Relaxed structures: AgGaP2Se5S

In AgGaP2Se5S, every Ga atom was replaced by Al or In. Each began in the structure of AgGaP2Se5S, and the atoms and the lattice relaxed within its symmetry.

AgGaP2Se5S (P1), relaxed in BEEF-vdW (VASP):
10
Lattice="3.2611 -5.6117 0.0333 3.1925 5.5722 -0.0438 -2.1266 -0.0331 7.1646" pbc="T T T"
P 3.241 -1.916 1.144
Se 1.104 -2.092 1.748
Se 4.131 0.03 1.748
Se 1.195 1.936 1.728
Se 3.225 -2.161 5.422
Se 0.239 -0.015 5.405
S 3.134 1.994 5.473
P 1.086 -1.987 6.048
Ag 4.308 -0.094 7.083
Ga 1.085 1.777 7.145

AgGaP2Se5S (P1), relaxed in PBEsol+D3(BJ) (GPAW):
10
Lattice="3.1177 -5.3849 0.0229 3.0609 5.3522 -0.0123 -2.0126 -0.0113 6.3768" pbc="T T T"
P 3.1 -1.828 1.151
Se 0.971 -1.969 1.703
Se 4.007 0.096 1.729
Se 1.18 1.794 1.701
Se 0.18 0.033 4.633
Se 3.169 -2.011 4.667
S 3.02 1.824 4.776
P 1.057 -1.884 5.295
Ag 4.152 -0.06 6.333
Ga 1.08 1.727 6.338

AgGaP2Se5S (P1), relaxed in r2SCAN+D3(BJ)-ATM+SOC (our DFT code):
10
Lattice="3.1868 -5.4978 0.0224 3.1254 5.4625 -0.0159 -2.0613 -0.0113 6.755" pbc="T T T"
P 3.171 -1.871 1.14
Se 1.055 -2.021 1.712
Se 4.072 0.045 1.72
Se 1.174 1.875 1.703
Se 3.186 -2.093 5.046
Se 0.231 0.015 5.029
S 3.068 1.932 5.141
P 1.077 -1.923 5.661
Ag 4.234 -0.063 6.672
Ga 1.094 1.769 6.749

AgGaP2Se5S (P1), relaxed in LDA (SIESTA):
10
Lattice="3.1572 -5.4404 0.0178 3.0927 5.4033 -0.0099 -2.039 -0.0048 6.5261" pbc="T T T"
P 3.141 -1.855 1.15
Se 0.986 -1.967 1.711
Se 4.084 0.082 1.724
Se 1.178 1.79 1.709
Se 3.203 -2.037 4.81
Se 0.181 0.046 4.793
S 3.04 1.849 4.923
P 1.061 -1.908 5.441
Ag 4.187 -0.039 6.437
Ga 1.092 1.758 6.507

AgAlP2Se5S (P1), relaxed in rVV10 (our DFT code):
10
Lattice="3.2202 -5.5733 0.0307 3.1484 5.532 -0.006 -2.0602 -0.0088 6.7205" pbc="T T T"
P 3.206 -1.895 1.171
Se 1.041 -2.112 1.747
Se 4.08 0.1 1.745
Se 1.255 1.908 1.713
Se 3.24 -2.157 4.987
Se 0.252 0.052 4.973
S 3.061 1.961 5.117
P 1.093 -1.94 5.632
Al 1.147 1.799 6.685
Ag 1.086 5.477 6.666

AgAlP2Se5S (P1), relaxed in r2SCAN+D3(BJ) (our DFT code):
10
Lattice="3.1628 -5.4757 0.0242 3.0999 5.4395 -0.0027 -2.0292 -0.0043 6.6869" pbc="T T T"
P 3.152 -1.859 1.141
Se 1.036 -2.051 1.711
Se 4.023 0.081 1.709
Se 1.213 1.877 1.681
Se 3.176 -2.109 4.987
Se 0.248 0.046 4.978
S 3.014 1.932 5.116
P 1.074 -1.9 5.613
Ag 4.225 -0.08 6.639
Al 1.121 1.776 6.669

AgAlP2Se5S (P1), relaxed in BEEF-vdW (VASP):
10
Lattice="3.2253 -5.5903 0.0343 3.1523 5.5481 -0.0113 -2.0669 -0.0131 7.1321" pbc="T T T"
P 3.215 -1.899 1.153
Se 4.074 0.085 1.723
Se 1.254 1.948 1.705
Se 1.077 -2.133 1.754
Se 3.211 -2.188 5.396
Se 0.263 0.036 5.404
S 3.053 2.001 5.528
P 1.086 -1.95 6.049
Al 1.141 1.809 7.099
Ag 1.09 5.465 7.081

AgAlP2Se5S (P1), relaxed in r2SCAN+D3(BJ)-ATM+SOC (our DFT code):
10
Lattice="3.1674 -5.4845 0.0237 3.1045 5.4482 -0.0005 -2.0306 -0.0025 6.7449" pbc="T T T"
P 3.156 -1.862 1.142
Se 1.039 -2.056 1.714
Se 4.029 0.079 1.709
Se 1.214 1.882 1.684
Se 3.18 -2.111 5.044
Se 0.25 0.047 5.037
S 3.019 1.94 5.175
P 1.077 -1.901 5.67
Ag 4.234 -0.079 6.698
Al 1.124 1.782 6.729

AgAlP2Se5S (P1), relaxed in LDA (SIESTA):
10
Lattice="3.1408 -5.4281 0.0225 3.0756 5.3906 -0.006 -2.019 -0.0052 6.5282" pbc="T T T"
P 3.13 -1.847 1.151
Se 0.972 -2.003 1.709
Se 4.041 0.117 1.712
Se 1.216 1.794 1.684
Se 3.197 -2.072 4.824
Se 0.204 0.072 4.814
S 2.985 1.853 4.955
P 1.057 -1.897 5.461
Ag 4.175 -0.057 6.452
Al 1.111 1.757 6.503

AgInP2Se5S (P1), relaxed in rVV10 (our DFT code):
10
Lattice="3.3129 -5.6914 0.0121 3.2403 5.6497 -0.0116 -2.1465 -0.0014 6.8045" pbc="T T T"
P 3.281 -1.944 1.167
Se 1.134 -1.989 1.78
Se 4.277 -0.053 1.816
Se 1.09 1.929 1.812
Se 3.273 -2.022 5.015
Se 0.163 -0.081 4.961
S 3.322 1.992 5.088
P 1.125 -1.986 5.662
Ag 4.396 -0.052 6.753
In 1.116 1.824 6.78

AgInP2Se5S (P1), relaxed in r2SCAN+D3(BJ) (our DFT code):
10
Lattice="3.246 -5.5872 0.0094 3.1856 5.5525 -0.0059 -2.1036 0.0016 6.7931" pbc="T T T"
In 3.208 1.803 0.001
P 3.224 -1.903 1.144
Se 1.122 -1.941 1.751
Se 4.215 -0.055 1.771
Se 1.071 1.898 1.771
Se 3.2 -2.007 5.035
Se 0.173 -0.067 5.004
S 3.237 1.968 5.128
P 1.101 -1.942 5.678
Ag 4.318 -0.041 6.706

AgInP2Se5S (P1), relaxed in BEEF-vdW (VASP):
10
Lattice="3.3309 -5.7267 0.019 3.258 5.6848 -0.0279 -2.1694 -0.0153 7.2505" pbc="T T T"
P 3.306 -1.952 1.148
Se 1.186 -2.029 1.794
Se 4.281 -0.065 1.789
Se 1.104 1.985 1.791
Se 3.238 -2.072 5.449
Se 0.167 -0.11 5.426
S 3.318 2.034 5.527
P 1.112 -2.01 6.113
In 1.109 1.833 7.217
Ag 1.084 5.633 7.19

AgInP2Se5S (P1), relaxed in PBEsol+D3(BJ) (GPAW):
10
Lattice="3.1877 -5.4794 -0.001 3.11 5.4347 -0.0031 -2.0672 0.0126 6.4335" pbc="T T T"
Ag 0 0.002 0.212
P 3.152 -1.866 1.133
Se 1.035 -2.016 1.705
Se 4.034 0.057 1.741
Se 1.175 1.89 1.772
Se 0.012 -0.122 4.591
Se 3.186 -1.789 4.678
S 3.281 1.793 4.773
P 1.081 -1.906 5.312
In 1.064 1.757 6.231

AgInP2Se5S (P1), relaxed in r2SCAN+D3(BJ)-ATM+SOC (our DFT code):
10
Lattice="3.2514 -5.5957 0.0095 3.1906 5.5608 -0.0036 -2.1046 0.0031 6.8445" pbc="T T T"
In 3.212 1.808 0.007
P 3.23 -1.906 1.145
Se 1.128 -1.943 1.755
Se 4.224 -0.057 1.77
Se 1.071 1.901 1.772
Se 3.204 -2.013 5.085
Se 0.178 -0.065 5.059
S 3.242 1.976 5.184
P 1.105 -1.943 5.73
Ag 4.327 -0.042 6.751

AgInP2Se5S (P1), relaxed in LDA (SIESTA):
10
Lattice="3.2164 -5.5252 0.0089 3.1512 5.4878 -0.0043 -2.0811 0.0036 6.607" pbc="T T T"
In 3.175 1.783 0.028
P 3.193 -1.888 1.153
Se 1.056 -1.849 1.749
Se 4.259 -0.04 1.772
Se 1.041 1.794 1.783
Se 3.219 -1.979 4.847
Se 0.141 -0.034 4.823
S 3.194 1.889 4.948
P 1.09 -1.935 5.502
Ag 4.261 -0.01 6.457
